Relaxed structures from a DFT study of the aqueous equilibrium [Hf(OH)4(H2O)2] + H2NSO3⁻ + H⁺ ⇌ [Hf(H2NSO3)(OH)3(H2O)2] + H2O; ligand, in any protonation state: sulfamate

They can include metastable forms and fragments. Learned potentials proposed many of the starting structures.

A dissolved species (9 H, 1 Hf, 1 N, 8 O and 1 S atoms, singlet), relaxed in B3LYP-D4 in a continuum of water:
20
pbc="F F F"
Hf 0.679 -0.777 1.061
O -1.155 -0.799 -0.205
S -1.967 0.089 -1.087
N -0.93 0.376 -2.362
O -3.161 -0.586 -1.538
O -2.172 1.395 -0.477
H -1.24 1.188 -2.905
H 0.697 0.497 -1.517
O -0.273 1.286 1.519
O 1.387 0.357 -0.816
O 1.286 -2.508 0.274
O 2.343 -0.066 1.901
O -0.228 -1.528 2.671
H -0.719 -1.06 3.36
H 3.04 0.442 1.464
H -0.989 1.58 0.911
H 1.829 1.21 -0.682
H 2.107 -2.69 -0.204
H 0.338 2.034 1.613
H -0.871 -0.441 -2.98

A dissolved species (11 H, 1 Hf, 1 N, 9 O and 1 S atoms, singlet), relaxed in B3LYP-D4 in a continuum of water:
23
pbc="F F F"
Hf -0.781 1.03 0.21
O -0.381 -1.143 -0.61
S 0.463 -2.331 -0.345
N 2.017 -1.718 -0.455
O 0.258 -3.364 -1.337
O 0.349 -2.77 1.042
H 2.692 -2.375 -0.053
H 2.267 -1.536 -1.432
O -2.609 0.7 -0.574
O -1.56 2.074 1.778
O 1.448 0.756 0.632
O -0.244 2.919 -0.356
O -0.848 -0.491 1.956
O -0.032 1.003 -2.042
H 1.855 -0.093 0.305
H -2.729 0.123 -1.341
H -2.098 1.611 2.436
H 2.007 1.479 0.306
H -0.446 3.605 0.295
H -0.634 -0.164 2.844
H -0.426 -1.376 1.865
H -0.248 1.808 -2.538
H -0.319 0.252 -2.586

A dissolved species (9 H, 1 Hf, 1 N, 8 O and 1 S atoms, singlet), relaxed in B3LYP-D4 in a continuum of water:
20
pbc="F F F"
Hf -1.02 0.572 0.782
O 0.722 -0.77 0.928
S 1.655 -1.588 0.08
N 2.7 -0.577 -0.676
O 0.886 -2.231 -0.982
O 2.457 -2.456 0.909
H 2.195 0.143 -1.2
H 3.35 -0.148 -0.012
O 0.137 1.156 -1.173
O -2.558 1.635 0.061
O -1.959 -0.241 2.346
O -1.561 -1.129 -0.632
O 0.009 2.017 1.702
H -2.557 2.135 -0.766
H -2.635 -0.931 2.31
H -2.104 -0.928 -1.41
H 0.407 2.086 -1.242
H 0.946 2.001 1.941
H -0.795 -1.674 -0.94
H -0.273 0.929 -2.024

A dissolved species (9 H, 1 Hf, 1 N, 8 O and 1 S atoms, singlet), relaxed in B3LYP-D4 in a continuum of water:
20
pbc="F F F"
Hf -1.331 -0.489 -0.252
O 0.628 -0.871 0.738
S 1.534 -0.197 1.716
N 2.097 1.107 0.83
O 0.806 0.391 2.821
O 2.63 -1.073 2.07
H 2.805 0.808 0.151
H 2.505 1.812 1.452
O -1.975 -2.38 -0.147
O -0.252 1.523 -0.589
O -1.978 0.171 1.519
O -2.715 0.247 -1.491
O 0.018 -1.096 -2.009
H -1.883 -3.057 -0.831
H 0.982 -1.036 -1.905
H -2.794 1.16 -1.799
H 0.646 1.581 -0.161
H -1.395 0.314 2.28
H -0.186 -0.727 -2.884
H -0.142 1.814 -1.508

A dissolved species with 12 outer waters (33 H, 1 Hf, 1 N, 20 O and 1 S atoms, singlet), relaxed in B3LYP-D4 in a continuum of water:
56
pbc="F F F"
Hf 0.354 -0.399 0.786
O -1.23 -0.15 -0.716
S -1.692 0.763 -1.802
N -0.468 0.678 -2.9
O -2.942 0.279 -2.355
O -1.721 2.151 -1.355
H -0.557 1.413 -3.608
H 1.045 0.578 -1.807
O -0.048 1.85 0.97
O 1.544 0.296 -1.003
O 0.744 -2.292 0.28
O 1.965 -0.023 1.93
O -1.066 -0.783 2.203
H -0.89 -0.575 3.132
H 2.203 0.894 2.154
H -0.551 2.276 0.25
H 2.36 0.856 -0.91
H 1.608 -2.553 -0.114
H 0.796 2.376 1.115
H -0.423 -0.267 -3.341
O 2.313 2.877 1.482
H 2.48 3.83 1.671
H 2.928 2.611 0.765
O 3.281 -2.882 -0.699
H 3.362 -2.657 -1.638
H 3.734 -2.147 -0.221
O -3.656 0.198 1.897
H -2.71 -0.066 1.969
H -3.665 1.054 1.413
O -2.126 -3.322 2.116
H -2.24 -3.614 3.032
H -1.701 -2.429 2.182
O -3.768 2.658 0.557
H -3.502 3.376 1.151
H -3.058 2.613 -0.114
O -0.939 -3.401 -1.645
H -0.417 -2.989 -0.917
H -1.864 -3.067 -1.55
O -4.419 -2.28 0.938
H -4.268 -1.342 1.205
H -3.677 -2.755 1.381
O 4.289 -0.767 0.773
H 4.982 -0.942 1.429
H 3.462 -0.566 1.291
O -3.54 -2.453 -1.648
H -3.894 -2.38 -0.725
H -3.408 -1.529 -1.933
O 3.823 1.607 -0.487
H 4.235 0.809 -0.074
H 4.423 1.9 -1.189
O -0.311 -1.998 -3.888
H 0.592 -2.226 -4.153
H -0.49 -2.547 -3.078
O 2.674 5.542 2.098
H 2.461 6.136 1.36
H 3.585 5.775 2.34

A dissolved species with 12 outer waters (33 H, 1 Hf, 1 N, 20 O and 1 S atoms, singlet), relaxed in B3LYP-D4 in a continuum of water:
56
pbc="F F F"
Hf -0.205 -0.393 0.037
O -1.986 -0.919 -1.142
S -2.982 -0.264 -2.049
N -2.028 0.268 -3.285
O -3.958 -1.231 -2.508
O -3.545 0.932 -1.437
H -2.586 0.775 -3.994
H -0.659 1.07 -2.352
O -1.744 1.148 0.759
O 0.001 1.108 -1.615
O 0.886 -1.675 -1.072
O 1.262 0.647 0.974
O -0.72 -1.523 1.631
H -0.825 -1.102 2.512
H 1.984 1.078 0.464
H -2.44 1.394 0.117
H 0.247 2.057 -1.419
H 1.383 -2.449 -0.71
H -1.295 1.976 1.087
H -1.501 -0.524 -3.689
O 1.448 -3.005 2.512
H 0.618 -2.597 2.165
H 1.917 -2.226 2.874
O -3.764 1.716 -5.121
H -3.438 2.591 -5.382
H -3.934 1.261 -5.96
O 0.916 3.506 -0.921
H 1.806 3.1 -0.812
H 0.575 3.593 -0.01
O -0.049 2.95 1.766
H 0.541 2.168 1.638
H -0.29 2.932 2.724
O -0.199 -2.044 -3.598
H 0.211 -1.939 -2.705
H 0.54 -1.967 -4.219
O 2.896 -0.269 -2.348
H 3.659 -0.864 -2.387
H 2.182 -0.794 -1.903
O -0.844 2.542 4.364
H -0.738 1.559 4.354
H -0.253 2.852 5.067
O 3.145 1.863 -0.674
H 4.065 2.008 -0.409
H 3.157 1.113 -1.325
O 2.304 -3.754 0.037
H 3.256 -3.601 -0.066
H 2.102 -3.513 0.978
O -0.5 -0.191 4.123
H 0.478 -0.269 3.987
H -0.696 -0.715 4.915
O -2.678 -3.406 1.247
H -1.967 -2.737 1.406
H -2.548 -4.071 1.939
O 2.101 -0.371 3.311
H 2.817 0.157 3.693
H 1.879 0.051 2.435

A dissolved species with 12 outer waters (35 H, 1 Hf, 1 N, 21 O and 1 S atoms, singlet), relaxed in B3LYP-D4 in a continuum of water:
59
pbc="F F F"
Hf 0.422 -0.276 -0.09
O -1.392 -0.078 -1.469
S -1.967 0.822 -2.496
N -0.893 0.671 -3.751
O -3.288 0.364 -2.897
O -1.908 2.221 -2.094
H -1.095 1.35 -4.49
H 0.666 0.824 -2.78
O -0.323 1.844 0.18
O 1.271 0.713 -2.003
O 0.739 -1.931 -1.302
O 2.203 0.524 0.502
O -1.09 -0.697 1.234
H -2.027 -0.497 1.005
H 2.537 0.379 1.403
H -0.873 2.233 -0.529
H 1.768 1.548 -1.866
H 0.842 -1.739 -2.246
H 0.257 2.566 0.558
H -0.94 -0.296 -4.121
O 1.29 -1.832 1.416
H 0.606 -2.435 1.808
H 1.959 -2.419 0.974
O -0.939 0.855 3.469
H -1.017 0.255 4.226
H -0.968 0.265 2.669
O -3.983 -2.019 -1.476
H -3.852 -1.262 -2.08
H -3.135 -2.516 -1.537
O -1.536 -3.294 -1.824
H -1.41 -4.248 -1.712
H -0.7 -2.863 -1.501
O -1.292 -2.16 -4.377
H -1.387 -2.632 -3.517
H -0.579 -2.626 -4.839
O 1.261 3.671 1.268
H 1.466 3.146 2.087
H 2.01 3.537 0.649
O 2.786 -0.353 3.269
H 2.265 -1.017 2.766
H 3.686 -0.706 3.314
O 1.49 2.156 3.508
H 0.595 1.735 3.518
H 2.091 1.386 3.439
O -3.795 -0.378 0.727
H -3.915 -1.023 -0.014
H -4.283 -0.755 1.473
O 2.832 -3.265 -0.271
H 2.677 -4.221 -0.245
H 2.096 -2.891 -0.824
O 2.872 2.69 -0.795
H 3.812 2.764 -1.016
H 2.778 1.861 -0.238
O -0.919 -3.096 2.341
H -1.177 -2.197 1.994
H -1.015 -3.04 3.304
O 0.456 6.282 1.654
H 0.785 5.359 1.536
H 1.177 6.743 2.108

A dissolved species with 12 outer waters (35 H, 1 Hf, 1 N, 21 O and 1 S atoms, singlet), relaxed in B3LYP-D4 in a continuum of water:
59
pbc="F F F"
Hf 0.143 -0.113 0.562
O -1.555 0.244 -0.873
S -2.205 1.313 -1.674
N -1.051 1.704 -2.787
O -3.4 0.786 -2.314
O -2.415 2.526 -0.896
H -1.284 2.581 -3.261
H 0.441 1.668 -1.653
O -0.892 1.809 1.327
O 0.947 1.514 -0.818
O 0.879 -1.273 -0.982
O 1.672 0.657 1.721
O -1.376 -0.967 1.654
H -2.177 -0.434 1.827
H 2.487 0.132 1.703
H -1.34 2.353 0.647
H 1.907 1.395 -1.067
H 0.635 -2.211 -0.958
H -0.463 2.431 1.991
H -0.902 0.94 -3.482
O 0.994 -2.034 1.57
H 0.804 -2.041 2.542
H 1.957 -2.123 1.457
O 0.221 3.359 3.159
H 0.427 2.628 3.782
H 1.078 3.513 2.696
O -0.413 -0.375 -4.641
H 0.489 -0.49 -4.265
H -0.886 -1.209 -4.411
O 2.032 -0.633 -3.315
H 1.594 -0.915 -2.463
H 2.53 -1.408 -3.615
O -1.743 -2.718 -3.988
H -2.423 -2.514 -3.293
H -1.125 -3.328 -3.559
O 3.515 -1.401 0.014
H 2.655 -1.463 -0.461
H 4.073 -2.092 -0.373
O 2.502 3.24 1.607
H 2.26 2.277 1.592
H 3.356 3.28 2.063
O 3.48 1.01 -1.564
H 3.707 0.299 -0.928
H 3.15 0.507 -2.342
O -3.437 0.909 2.273
H -3.576 0.937 3.232
H -2.63 1.439 2.12
O -2.421 -3.008 0.195
H -3.021 -3.495 0.779
H -2.039 -2.284 0.759
O -0.179 -1.69 4.01
H -0.797 -1.43 3.284
H 0.212 -0.833 4.288
O -3.614 -2.083 -2.111
H -3.592 -1.106 -2.11
H -3.218 -2.36 -1.249
O 0.967 0.887 4.326
H 1.763 0.913 4.878
H 1.295 0.779 3.392
